Relaxed structures from a DFT study of Mo on B's site in Al7BN8 (Cm)

They can include metastable forms and reference structures, such as a clean host or a free molecule. Learned potentials proposed many of the starting structures, and made any amorphous part.

A periodic cell (Al42B5MoN48, charge +2, net moment 1 μB), relaxed in HSE06:
96
Lattice="9.7657 0 0.0055 4.8829 -9.1373 0.0027 -0.0177 0 -10.5579" pbc="T T T"
Al 5 -6.08 -10.546
N 12.899 -6.095 -10.54
Al 9.883 -3.059 -10.543
N 8.017 -3.044 -10.543
N 3.118 -0.002 -10.525
Al 5.006 -0.001 -10.547
Al 7.345 -7.59 -9.763
Al 2.464 -1.55 -9.759
N 10.386 -7.585 -9.67
Al 12.257 -7.589 -9.685
Al 2.482 -4.625 -9.654
Al 7.366 -4.514 -9.651
N 5.503 -1.554 -9.673
Al 7.374 -1.551 -9.688
N 5.477 -7.637 -9.631
N 10.369 -4.596 -9.626
N 5.487 -4.543 -9.628
N 10.362 -1.502 -9.628
Al 4.869 -7.558 -7.882
N 8.006 -7.527 -7.944
Al 9.955 -7.546 -7.898
Al 4.948 -4.595 -7.862
Al 9.831 -4.544 -7.859
N 3.128 -1.61 -7.94
Al 5.07 -1.592 -7.901
Al 9.754 -1.58 -7.88
N 12.735 -7.499 -7.802
N 3.035 -4.756 -7.799
N 7.919 -4.383 -7.796
N 7.852 -1.639 -7.804
Mo 7.528 -9.131 -6.984
N 5.543 -6.107 -6.996
N 10.598 -6.059 -6.994
B 12.215 -6.084 -6.988
Al 7.369 -5.97 -6.975
Al 2.486 -3.165 -6.978
N 5.716 -3.079 -6.998
B 7.332 -3.053 -6.99
N 10.425 -3.031 -6.994
N 0.691 0 -7.008
N 5.402 0 -6.987
Al 7.331 0 -6.977
N 12.747 -6.097 -5.408
N 7.864 -3.044 -5.41
Al 4.875 -6.093 -5.275
N 8.009 -6.101 -5.261
N 3.126 -3.042 -5.263
Al 9.758 -3.047 -5.272
Al 9.894 -6.08 -5.245
Al 5.011 -3.06 -5.248
Al 0.042 -0.001 -5.193
Al 4.986 -0.001 -5.177
N 7.95 -0.001 -5.248
N 3.02 -0.006 -5.139
Al 2.498 -4.554 -4.363
N 5.5 -4.604 -4.361
Al 7.381 -4.587 -4.361
N 10.382 -4.535 -4.358
N 5.488 -7.595 -4.348
N 10.387 -7.611 -4.332
Al 12.263 -7.626 -4.34
N 5.504 -1.528 -4.335
Al 7.381 -1.514 -4.342
N 10.368 -1.544 -4.345
Al 7.354 -7.495 -4.244
Al 2.469 -1.648 -4.248
Al 4.951 -7.624 -2.555
Al 4.964 -4.563 -2.581
Al 9.847 -4.576 -2.578
Al 4.971 -1.548 -2.553
Al 9.833 -1.516 -2.552
N 12.807 -7.748 -2.51
Al 9.854 -7.592 -2.55
N 7.934 -7.462 -2.467
N 7.927 -4.698 -2.529
N 3.045 -4.442 -2.531
N 3.05 -1.679 -2.47
N 7.924 -1.391 -2.512
N 5.72 -6.09 -1.736
B 7.35 -6.063 -1.713
N 10.441 -6.078 -1.713
Al 12.276 -6.088 -1.704
B 2.467 -3.077 -1.715
N 5.559 -3.061 -1.716
Al 7.394 -3.052 -1.707
N 10.603 -3.049 -1.733
N 0.675 -0.001 -1.715
Al 2.511 -0.002 -1.704
N 5.714 -0.001 -1.741
B 7.345 -0.001 -1.726
N 7.869 -6.051 -0.151
N 2.987 -3.089 -0.152
N 7.875 -0.001 -0.14
Al 9.772 -6.076 -0.011
Al 4.89 -3.064 -0.014
Al 0 -0.001 -0.008

A periodic cell (Al42B5MoN48, charge +1, net moment 2 μB), relaxed in HSE06:
96
Lattice="9.7657 0 0.0055 4.8829 -9.1373 0.0027 -0.0177 0 -10.5579" pbc="T T T"
Al 5 -6.081 -10.544
N 12.898 -6.093 -10.54
Al 9.883 -3.059 -10.541
N 8.015 -3.046 -10.542
N 3.117 -0.001 -10.513
Al 5.006 -0.001 -10.545
Al 7.35 -7.579 -9.741
N 10.398 -7.585 -9.678
Al 12.264 -7.589 -9.679
Al 2.468 -1.561 -9.743
N 5.514 -1.554 -9.681
Al 7.381 -1.55 -9.682
N 5.478 -7.632 -9.633
Al 2.482 -4.623 -9.649
N 10.366 -4.598 -9.625
N 5.484 -4.541 -9.627
Al 7.365 -4.516 -9.646
N 10.361 -1.507 -9.631
N 8.024 -7.444 -7.965
N 3.141 -1.694 -7.967
Al 4.881 -7.588 -7.868
Al 9.932 -7.533 -7.908
Al 4.94 -4.598 -7.857
Al 9.823 -4.543 -7.854
Al 5.05 -1.606 -7.911
Al 9.763 -1.552 -7.866
N 12.73 -7.5 -7.8
N 3.028 -4.767 -7.796
N 7.912 -4.373 -7.793
N 7.845 -1.64 -7.802
N 5.533 -6.106 -6.997
N 10.601 -6.058 -6.994
B 12.215 -6.088 -6.993
Al 7.364 -5.973 -6.98
Al 2.481 -3.165 -6.983
N 5.718 -3.081 -6.998
B 7.332 -3.05 -6.996
N 10.416 -3.034 -6.995
N 0.648 -0.002 -7.012
Mo 2.72 0.001 -7.026
N 5.37 -0.001 -6.992
Al 7.318 -0.001 -6.974
N 12.749 -6.095 -5.403
N 7.866 -3.044 -5.406
Al 4.877 -6.096 -5.276
N 8.004 -6.102 -5.257
Al 5.008 -3.055 -5.25
N 3.122 -3.037 -5.26
Al 9.76 -3.043 -5.273
Al 9.891 -6.084 -5.247
Al 0.059 -0.001 -5.228
Al 4.954 -0.001 -5.161
N 7.947 -0.001 -5.246
N 3.057 -0.001 -5.076
N 5.498 -4.602 -4.362
Al 7.379 -4.59 -4.364
Al 2.497 -4.548 -4.367
N 10.381 -4.537 -4.359
N 5.478 -7.595 -4.344
N 10.399 -7.606 -4.329
Al 12.268 -7.628 -4.342
Al 7.354 -7.527 -4.258
Al 2.471 -1.613 -4.261
N 5.516 -1.533 -4.332
Al 7.385 -1.511 -4.344
N 10.361 -1.544 -4.342
Al 4.952 -7.626 -2.558
Al 9.851 -7.589 -2.555
Al 4.963 -4.565 -2.583
Al 9.846 -4.574 -2.581
Al 4.968 -1.55 -2.558
Al 9.836 -1.513 -2.556
N 12.807 -7.749 -2.505
N 7.93 -7.455 -2.464
N 7.928 -4.693 -2.531
N 3.045 -4.446 -2.534
N 3.047 -1.684 -2.466
N 7.926 -1.39 -2.507
N 5.717 -6.088 -1.735
B 7.353 -6.068 -1.713
N 10.441 -6.076 -1.713
Al 12.277 -6.088 -1.704
B 2.47 -3.072 -1.715
N 5.558 -3.062 -1.716
Al 7.394 -3.05 -1.706
N 10.6 -3.05 -1.732
N 0.678 0 -1.713
Al 2.514 -0.001 -1.698
N 5.712 0 -1.742
B 7.348 -0.001 -1.723
N 7.868 -6.048 -0.158
N 2.986 -3.092 -0.16
N 7.882 -0.001 -0.138
Al 9.771 -6.079 -0.01
Al 4.888 -3.061 -0.013
Al 0.009 -0.001 -0.002

A periodic cell (Al42B5MoN48, net moment 3 μB), relaxed in HSE06:
96
Lattice="9.7657 0 0.0055 4.8829 -9.1373 0.0027 -0.0177 0 -10.5579" pbc="T T T"
Al 5.007 -6.082 -10.539
N 12.903 -6.091 -10.538
N 8.018 -3.051 -10.54
Al 9.885 -3.063 -10.544
N 3.125 -0.001 -10.526
Al 5.01 0.001 -10.547
Al 7.367 -7.59 -9.705
N 10.411 -7.588 -9.68
Al 12.272 -7.589 -9.673
Al 2.472 -1.565 -9.747
N 5.532 -1.551 -9.694
Al 7.39 -1.549 -9.682
N 5.482 -7.632 -9.631
Al 2.487 -4.616 -9.646
N 10.367 -4.601 -9.622
N 5.482 -4.537 -9.626
Al 7.366 -4.521 -9.636
N 10.357 -1.513 -9.64
N 3.166 -1.813 -8.051
N 8.054 -7.377 -7.982
Al 4.894 -7.606 -7.858
Al 9.914 -7.535 -7.908
Al 4.941 -4.602 -7.853
Al 5.034 -1.625 -7.929
Al 9.765 -1.556 -7.868
N 12.734 -7.509 -7.797
N 3.031 -4.794 -7.794
Al 9.818 -4.554 -7.849
N 7.908 -4.366 -7.783
N 7.844 -1.645 -7.806
N 5.536 -6.109 -6.995
N 10.611 -6.066 -6.992
B 12.22 -6.098 -6.999
Al 7.375 -5.995 -6.974
Al 2.487 -3.179 -7.004
N 5.724 -3.084 -6.997
B 7.333 -3.053 -7.002
N 10.417 -3.043 -6.997
N 0.613 -0.022 -7.014
Mo 2.73 -0.05 -7.046
N 5.356 -0.015 -6.994
Al 7.314 -0.009 -6.973
N 12.757 -6.091 -5.401
N 7.872 -3.034 -5.402
Al 4.883 -6.092 -5.276
N 3.121 -3.026 -5.27
Al 5.008 -3.044 -5.256
Al 9.766 -3.037 -5.275
Al 4.95 -9.132 -5.234
N 12.83 -9.134 -5.24
N 8.012 -6.08 -5.244
Al 9.893 -6.081 -5.248
Al 9.813 -9.126 -5.149
N 7.957 -9.104 -4.977
N 5.5 -4.591 -4.363
Al 7.383 -4.578 -4.363
Al 2.502 -4.54 -4.375
N 10.388 -4.532 -4.36
N 5.474 -7.586 -4.341
N 10.415 -7.595 -4.327
Al 12.277 -7.622 -4.342
Al 7.36 -7.52 -4.263
Al 2.482 -1.584 -4.266
N 5.523 -1.528 -4.331
Al 7.388 -1.505 -4.343
N 10.364 -1.54 -4.342
Al 4.958 -7.62 -2.559
Al 9.847 -7.581 -2.56
Al 4.965 -4.562 -2.585
Al 9.847 -4.571 -2.584
Al 4.966 -1.547 -2.562
Al 9.842 -1.511 -2.559
N 12.812 -7.747 -2.5
N 7.927 -7.427 -2.453
N 7.931 -4.679 -2.529
N 3.049 -4.451 -2.543
N 3.047 -1.69 -2.466
N 7.93 -1.385 -2.504
N 5.566 -9.134 -1.713
Al 7.404 -9.127 -1.705
N 10.596 -9.132 -1.743
B 12.236 -9.133 -1.72
N 5.716 -6.082 -1.732
B 7.36 -6.069 -1.703
N 10.443 -6.071 -1.71
Al 12.28 -6.086 -1.702
B 2.477 -3.069 -1.72
N 5.56 -3.059 -1.717
N 10.599 -3.05 -1.737
Al 7.396 -3.046 -1.703
N 7.867 -6.048 -0.153
N 2.982 -3.098 -0.187
N 12.774 -9.136 -0.137
Al 9.769 -6.084 -0.005
Al 4.883 -3.055 -0.013
Al 0.02 0 -0.001

A periodic cell (Al42B5MoN48, charge -1, net moment 4 μB), relaxed in HSE06:
96
Lattice="9.7657 0 0.0055 4.8829 -9.1373 0.0027 -0.0177 0 -10.5579" pbc="T T T"
N 3.13 -0.006 -10.551
Al 5.01 -0.007 -10.552
Al 5.003 -6.081 -10.542
N 12.898 -6.09 -10.535
N 8.015 -3.06 -10.538
Al 9.886 -3.069 -10.539
Al 7.365 -7.598 -9.71
N 10.421 -7.598 -9.694
Al 12.275 -7.594 -9.674
Al 2.482 -1.552 -9.714
N 5.539 -1.552 -9.696
Al 7.392 -1.556 -9.678
N 5.472 -7.631 -9.642
Al 2.482 -4.613 -9.633
N 10.36 -4.611 -9.621
N 5.477 -4.538 -9.624
Al 7.365 -4.537 -9.63
N 10.356 -1.519 -9.639
N 8.083 -7.251 -8.062
N 3.2 -1.901 -8.067
Al 4.885 -7.598 -7.864
Al 9.902 -7.524 -7.923
Al 5.019 -1.626 -7.926
Al 9.768 -1.551 -7.861
N 12.725 -7.507 -7.802
N 3.018 -4.808 -7.78
Al 4.925 -4.589 -7.849
Al 9.808 -4.562 -7.846
N 7.9 -4.342 -7.777
N 7.842 -1.642 -7.805
Mo 2.705 -0.009 -7.087
N 5.529 -6.099 -6.999
N 10.613 -6.069 -6.99
B 12.215 -6.103 -7.004
Al 7.371 -5.983 -6.986
Al 2.488 -3.167 -6.989
N 5.73 -3.08 -6.993
N 10.411 -3.05 -6.997
B 7.332 -3.047 -7.006
N 0.558 -0.006 -7.025
N 5.352 -0.007 -7.001
Al 7.31 -0.007 -6.973
N 12.759 -6.109 -5.394
N 7.876 -3.041 -5.397
Al 4.883 -6.102 -5.279
Al 9.89 -6.096 -5.253
N 3.127 -3.064 -5.252
Al 5.007 -3.054 -5.257
Al 9.766 -3.047 -5.277
N 8.009 -6.086 -5.249
Al 0.07 -0.006 -5.248
Al 4.911 -0.006 -5.154
N 7.943 -0.006 -5.239
N 3.096 -0.005 -4.895
Al 2.501 -4.564 -4.369
N 5.502 -4.603 -4.362
Al 7.383 -4.586 -4.367
N 10.385 -4.546 -4.359
N 5.473 -7.596 -4.345
N 10.414 -7.605 -4.329
Al 12.273 -7.635 -4.341
Al 7.365 -7.547 -4.281
Al 2.482 -1.601 -4.285
N 10.356 -1.553 -4.342
N 5.532 -1.544 -4.332
Al 7.39 -1.515 -4.344
Al 4.959 -7.628 -2.564
Al 9.836 -7.592 -2.567
Al 4.96 -4.569 -2.587
Al 9.842 -4.581 -2.584
Al 4.953 -1.558 -2.571
Al 9.843 -1.521 -2.561
N 12.811 -7.757 -2.498
N 7.918 -7.424 -2.461
N 7.928 -4.677 -2.537
N 3.046 -4.472 -2.539
N 3.035 -1.725 -2.465
N 7.93 -1.393 -2.501
N 5.712 -0.006 -1.753
N 5.707 -6.088 -1.738
B 7.358 -6.078 -1.709
N 10.436 -6.083 -1.711
Al 12.274 -6.097 -1.698
B 2.475 -3.074 -1.712
N 5.553 -3.066 -1.714
Al 7.391 -3.052 -1.701
N 10.591 -3.062 -1.735
N 0.684 -0.006 -1.721
Al 2.524 -0.006 -1.728
B 7.353 -0.006 -1.724
N 7.854 -6.05 -0.18
N 2.972 -3.1 -0.184
N 7.896 -0.006 -0.142
Al 9.754 -6.097 -0.002
Al 4.872 -3.053 -0.006
Al 0.025 -0.006 -0.002

A periodic cell (Al42B5MoN48, charge -2, net moment 3 μB), relaxed in HSE06:
96
Lattice="9.7657 0 0.0055 4.8829 -9.1373 0.0027 -0.0177 0 -10.5579" pbc="T T T"
Al 5.002 -6.079 -10.54
N 12.894 -6.084 -10.533
N 8.011 -3.066 -10.536
Al 9.885 -3.071 -10.537
Al 5.005 -0.006 -10.548
Al 7.36 -7.632 -9.678
N 10.431 -7.6 -9.699
Al 12.283 -7.593 -9.666
Al 7.4 -1.557 -9.669
Al 2.477 -1.52 -9.684
N 5.549 -1.55 -9.702
N 5.465 -7.628 -9.649
Al 2.479 -4.603 -9.627
N 10.354 -4.615 -9.621
N 5.471 -4.534 -9.624
Al 7.362 -4.546 -9.624
N 10.348 -1.522 -9.647
N 8.106 -7.182 -8.074
N 3.224 -1.972 -8.081
Al 4.91 -7.617 -7.858
Al 9.9 -7.539 -7.928
Al 5.017 -1.611 -7.932
Al 9.794 -1.533 -7.855
N 12.741 -7.503 -7.799
N 3.015 -4.817 -7.775
Al 4.918 -4.578 -7.848
Al 9.802 -4.573 -7.844
N 7.897 -4.333 -7.772
N 7.858 -1.647 -7.803
Mo 2.864 -0.01 -7.153
N 5.525 -6.092 -7
N 10.618 -6.077 -6.992
B 12.218 -6.112 -7.008
Al 7.365 -5.972 -6.978
Al 2.482 -3.177 -6.981
N 5.735 -3.073 -6.996
N 10.408 -3.059 -6.997
B 7.335 -3.038 -7.011
N 0.578 -0.006 -7.028
N 5.405 -0.006 -7.005
Al 7.332 -0.007 -6.97
N 12.756 -6.111 -5.388
N 7.874 -3.038 -5.392
Al 4.877 -6.1 -5.282
Al 9.886 -6.105 -5.26
Al 5.002 -3.045 -5.264
Al 9.76 -3.05 -5.279
Al 0.109 -0.006 -5.266
N 8.004 -6.075 -5.242
N 3.121 -3.074 -5.245
Al 4.862 -0.007 -5.184
N 7.967 -0.006 -5.233
N 3.079 -0.004 -4.807
Al 2.495 -4.571 -4.365
N 5.496 -4.596 -4.363
Al 7.377 -4.578 -4.362
N 10.38 -4.553 -4.36
Al 7.387 -1.506 -4.35
N 5.465 -7.586 -4.343
N 10.41 -7.613 -4.339
Al 12.269 -7.644 -4.347
Al 7.353 -7.541 -4.28
Al 2.471 -1.607 -4.284
N 10.349 -1.563 -4.341
N 5.528 -1.537 -4.342
Al 4.952 -7.627 -2.567
Al 9.826 -7.595 -2.579
Al 4.953 -4.567 -2.587
Al 9.835 -4.583 -2.584
Al 4.942 -1.554 -2.582
Al 9.836 -1.523 -2.564
N 12.804 -7.757 -2.496
N 7.909 -7.405 -2.458
N 7.922 -4.668 -2.533
N 3.04 -4.481 -2.535
N 3.026 -1.743 -2.462
N 7.923 -1.392 -2.499
Al 2.521 -0.006 -1.754
N 5.707 -0.006 -1.755
N 5.698 -6.084 -1.737
B 7.354 -6.081 -1.7
N 10.426 -6.087 -1.711
Al 12.265 -6.101 -1.693
B 2.471 -3.069 -1.704
N 5.544 -3.062 -1.714
N 10.581 -3.065 -1.735
Al 7.382 -3.048 -1.696
N 0.678 -0.005 -1.728
B 7.346 -0.007 -1.723
N 7.844 -6.058 -0.176
N 2.962 -3.093 -0.18
N 7.898 -0.006 -0.144
Al 9.743 -6.106 0.003
Al 4.86 -3.044 0
Al 0.025 -0.006 -0.003
N 3.15 -0.006 -0.025

A periodic cell (Al42B5MoN48, charge -3), relaxed in HSE06:
96
Lattice="9.7657 0 0.0055 4.8829 -9.1373 0.0027 -0.0177 0 -10.5579" pbc="T T T"
N 7.964 -9.126 -10.488
N 7.977 -3.062 -10.523
Al 9.845 -3.044 -10.534
Al 4.971 -0.016 -10.527
Al 7.332 -7.556 -9.715
N 10.401 -7.597 -9.7
Al 12.264 -7.589 -9.729
Al 2.47 -4.614 -9.71
N 5.506 -1.558 -9.663
Al 2.441 -1.547 -9.68
N 5.458 -7.618 -9.643
N 10.347 -4.594 -9.645
N 5.471 -4.546 -9.626
Al 7.352 -4.54 -9.627
Al 7.365 -1.566 -9.63
N 10.33 -1.503 -9.623
N 8.036 -7.305 -8.037
N 3.15 -1.804 -7.996
Al 9.873 -7.551 -7.921
N 12.742 -7.506 -7.878
N 3.008 -4.764 -7.875
Al 4.914 -4.59 -7.851
Al 9.806 -4.557 -7.864
Al 4.989 -1.585 -7.884
Al 4.9 -7.603 -7.849
N 7.896 -4.355 -7.78
N 7.856 -1.649 -7.774
Al 9.786 -1.522 -7.83
B 12.214 -6.098 -7.082
N 5.487 -9.132 -7.007
Mo 7.818 -9.119 -7.003
N 10.328 -9.13 -6.993
Al 12.229 -9.105 -6.953
N 5.51 -6.087 -6.975
N 10.581 -6.068 -7.042
Al 7.342 -5.979 -6.978
Al 2.475 -3.185 -6.981
N 5.715 -3.07 -6.992
N 10.403 -3.054 -6.995
B 7.33 -3.032 -6.991
N 12.714 -6.099 -5.616
N 7.875 -3.035 -5.393
Al 4.963 -9.133 -5.251
N 8.007 -6.104 -5.252
Al 9.912 -6.104 -5.268
Al 9.773 -3.056 -5.265
Al 9.8 -9.128 -5.171
N 12.837 -9.091 -5.203
Al 4.807 -6.096 -5.229
N 3.104 -3.089 -5.234
Al 4.988 -3.045 -5.25
N 3.077 -0.013 -4.923
N 5.509 -4.579 -4.369
Al 7.378 -4.59 -4.36
N 10.389 -4.555 -4.363
N 5.486 -7.604 -4.348
N 10.424 -7.603 -4.332
Al 12.327 -7.497 -4.266
Al 2.55 -4.693 -4.29
N 10.344 -1.554 -4.332
N 5.519 -1.533 -4.329
Al 7.384 -1.48 -4.338
Al 7.352 -7.55 -4.248
Al 2.463 -1.622 -4.249
Al 4.841 -7.563 -2.591
Al 9.878 -7.604 -2.564
Al 4.848 -4.624 -2.612
Al 9.875 -4.567 -2.582
Al 4.931 -1.571 -2.562
Al 9.805 -1.49 -2.552
N 7.942 -4.697 -2.528
N 7.902 -1.466 -2.492
N 12.734 -7.972 -2.396
N 7.943 -7.431 -2.445
N 2.965 -4.226 -2.432
N 3.017 -1.624 -2.437
Al 12.343 -6.09 -1.914
N 5.528 -9.097 -1.72
Al 7.368 -9.095 -1.692
N 5.743 -6.083 -1.724
B 7.364 -6.067 -1.71
N 10.464 -6.079 -1.73
N 5.519 -3.1 -1.721
Al 7.357 -3.094 -1.7
B 2.457 -2.991 -1.683
N 10.546 -3.007 -1.71
N 5.662 -0.051 -1.716
B 7.325 -0.08 -1.688
N 7.879 -6.041 -0.166
N 12.898 -6.087 -0.072
N 2.962 -3.039 -0.13
N 7.87 -0.056 -0.094
Al 14.642 -9.131 0.006
Al 4.994 -6.078 -0.005
Al 9.785 -6.092 -0.031
Al 4.863 -3.053 -0.006

A periodic cell (Al42B5MoN48, charge -5, net moment 2 μB), relaxed in HSE06:
96
Lattice="9.7657 0 0.0055 4.8829 -9.1373 0.0027 -0.0177 0 -10.5579" pbc="T T T"
N 7.986 -3.076 -10.508
Al 9.861 -3.052 -10.525
Al 4.837 -3.042 -10.546
Al 4.975 -0.015 -10.518
N 5.464 -7.619 -9.656
Al 7.353 -7.601 -9.703
N 10.428 -7.605 -9.699
Al 12.279 -7.592 -9.715
Al 2.475 -4.599 -9.688
N 5.529 -1.556 -9.664
Al 7.367 -4.579 -9.604
N 10.345 -4.606 -9.637
N 5.477 -4.545 -9.623
Al 7.38 -1.572 -9.617
Al 2.475 -1.496 -9.636
N 10.343 -1.507 -9.631
N 8.089 -7.04 -8.168
N 3.19 -1.984 -8.047
Al 4.932 -7.604 -7.85
Al 9.833 -7.57 -7.915
N 12.772 -7.511 -7.876
N 3.009 -4.81 -7.857
Al 9.788 -4.592 -7.853
Al 4.958 -1.563 -7.881
Al 4.91 -4.563 -7.846
N 7.887 -4.305 -7.753
N 7.889 -1.642 -7.773
Al 9.821 -1.53 -7.831
Mo 7.882 -9.062 -7.107
B 12.228 -6.119 -7.079
N 5.472 -9.133 -7.015
Al 12.258 -9.105 -6.951
N 5.513 -6.069 -6.978
N 10.603 -6.088 -7.038
Al 7.349 -5.964 -6.962
Al 2.483 -3.214 -6.966
N 5.731 -3.05 -6.99
N 10.406 -3.079 -6.99
B 7.34 -3.01 -6.998
N 5.51 -0.001 -6.996
N 12.725 -6.12 -5.603
N 7.888 -3.017 -5.372
Al 5.002 -9.135 -5.256
Al 9.912 -6.122 -5.279
Al 9.781 -3.066 -5.262
Al 4.993 -3.031 -5.258
Al 9.761 -9.125 -5.205
N 12.871 -9.096 -5.193
Al 4.818 -6.094 -5.237
N 8.018 -6.055 -5.236
N 3.116 -3.131 -5.217
N 3.09 -0.031 -4.798
N 5.495 -7.593 -4.353
N 5.512 -4.571 -4.367
Al 7.381 -4.565 -4.352
N 10.398 -4.571 -4.359
N 10.434 -7.611 -4.332
Al 7.373 -7.55 -4.302
Al 12.33 -7.514 -4.271
Al 2.556 -4.712 -4.282
Al 2.482 -1.637 -4.27
N 10.355 -1.567 -4.333
N 5.529 -1.528 -4.331
Al 7.387 -1.472 -4.335
Al 4.855 -7.565 -2.599
Al 9.862 -7.608 -2.575
Al 4.852 -4.613 -2.609
Al 9.872 -4.574 -2.58
Al 4.925 -1.566 -2.571
Al 9.814 -1.5 -2.558
N 7.933 -7.399 -2.47
N 7.945 -4.67 -2.532
N 7.909 -1.462 -2.482
N 12.745 -7.966 -2.391
N 2.968 -4.247 -2.419
N 3.012 -1.666 -2.442
Al 12.336 -6.097 -1.893
Al 7.381 -9.098 -1.755
N 5.535 -9.104 -1.733
N 5.731 -6.077 -1.733
B 7.367 -6.072 -1.718
N 10.456 -6.088 -1.724
N 5.52 -3.091 -1.711
Al 7.361 -3.088 -1.684
B 2.472 -2.997 -1.674
N 10.539 -3.018 -1.709
N 5.671 -0.05 -1.717
B 7.332 -0.076 -1.685
N 7.868 -6.049 -0.209
N 12.906 -6.082 -0.059
N 2.956 -3.033 -0.138
N 7.889 -0.06 -0.094
N 8.003 -9.127 -0.017
Al 5.007 -6.077 -0.002
Al 9.768 -6.113 -0.013
Al 0.013 0.001 -0.005

A periodic cell (Al42B5MoN48, charge -4, net moment 5 μB), relaxed in HSE06:
96
Lattice="9.7657 0 0.0055 4.8829 -9.1373 0.0027 -0.0177 0 -10.5579" pbc="T T T"
Al 4.875 -9.133 -10.552
N 7.987 -9.128 -10.527
N 7.987 -3.074 -10.52
Al 9.86 -3.052 -10.536
Al 4.982 -0.016 -10.545
Al 7.362 -7.591 -9.679
N 10.411 -7.605 -9.714
Al 12.262 -7.581 -9.744
Al 2.475 -4.602 -9.699
N 5.518 -1.551 -9.675
N 5.465 -7.609 -9.646
Al 7.359 -4.556 -9.616
N 10.348 -4.602 -9.642
N 5.474 -4.539 -9.625
Al 7.364 -1.575 -9.641
Al 2.473 -1.515 -9.639
N 10.338 -1.512 -9.625
N 8.12 -7.252 -8.064
N 3.233 -1.856 -8.015
Al 9.919 -7.571 -7.911
Al 4.834 -7.547 -7.879
N 12.707 -7.46 -7.899
N 3.005 -4.76 -7.863
Al 9.799 -4.575 -7.858
Al 5.03 -1.562 -7.873
Al 9.726 -1.574 -7.858
Al 4.91 -4.57 -7.847
N 7.89 -4.361 -7.767
N 7.827 -1.694 -7.792
B 12.21 -6.084 -7.086
N 5.106 -9.128 -7.02
Mo 7.31 -9.122 -7.026
N 10.428 -9.128 -6.989
Al 12.341 -9.105 -6.952
N 5.516 -6.079 -6.984
N 10.589 -6.062 -7.03
Al 7.365 -6.022 -6.973
Al 2.498 -3.15 -6.978
N 5.722 -3.075 -6.982
N 10.409 -3.06 -7.001
B 7.323 -3.047 -7.003
N 12.728 -6.105 -5.616
N 7.889 -3.03 -5.383
Al 9.922 -6.089 -5.263
Al 9.786 -3.05 -5.265
Al 4.897 -9.133 -5.21
Al 9.851 -9.126 -5.194
Al 4.82 -6.102 -5.236
N 8.026 -6.081 -5.242
N 3.118 -3.11 -5.222
Al 4.994 -3.058 -5.246
N 12.794 -9.09 -5.146
N 3.163 -0.013 -4.888
N 5.52 -4.589 -4.363
Al 7.391 -4.585 -4.358
N 10.404 -4.546 -4.356
N 5.497 -7.61 -4.349
Al 7.383 -7.568 -4.294
N 10.432 -7.587 -4.327
Al 2.563 -4.696 -4.287
Al 2.494 -1.6 -4.292
N 5.525 -1.55 -4.326
Al 7.378 -1.495 -4.32
N 10.355 -1.545 -4.332
Al 12.323 -7.482 -4.249
Al 4.855 -7.563 -2.588
Al 9.866 -7.6 -2.571
Al 4.856 -4.621 -2.608
Al 9.878 -4.568 -2.58
Al 4.922 -1.573 -2.569
N 7.935 -7.417 -2.458
N 7.948 -4.689 -2.528
N 7.913 -1.468 -2.479
Al 9.821 -1.495 -2.549
N 12.748 -7.966 -2.382
N 2.975 -4.231 -2.427
N 3.011 -1.639 -2.448
Al 12.344 -6.086 -1.907
N 5.537 -9.099 -1.719
Al 7.379 -9.096 -1.714
N 5.743 -6.081 -1.727
B 7.368 -6.078 -1.71
N 10.463 -6.081 -1.725
N 5.522 -3.096 -1.715
Al 7.362 -3.097 -1.693
B 2.467 -2.987 -1.682
N 10.549 -3.013 -1.712
N 5.673 -0.051 -1.731
B 7.338 -0.08 -1.689
N 7.869 -6.053 -0.173
N 12.906 -6.075 -0.071
N 2.955 -3.027 -0.132
N 7.886 -0.057 -0.089
Al 5.006 -6.071 -0.007
Al 9.772 -6.101 -0.023
Al 4.853 -3.044 0.003
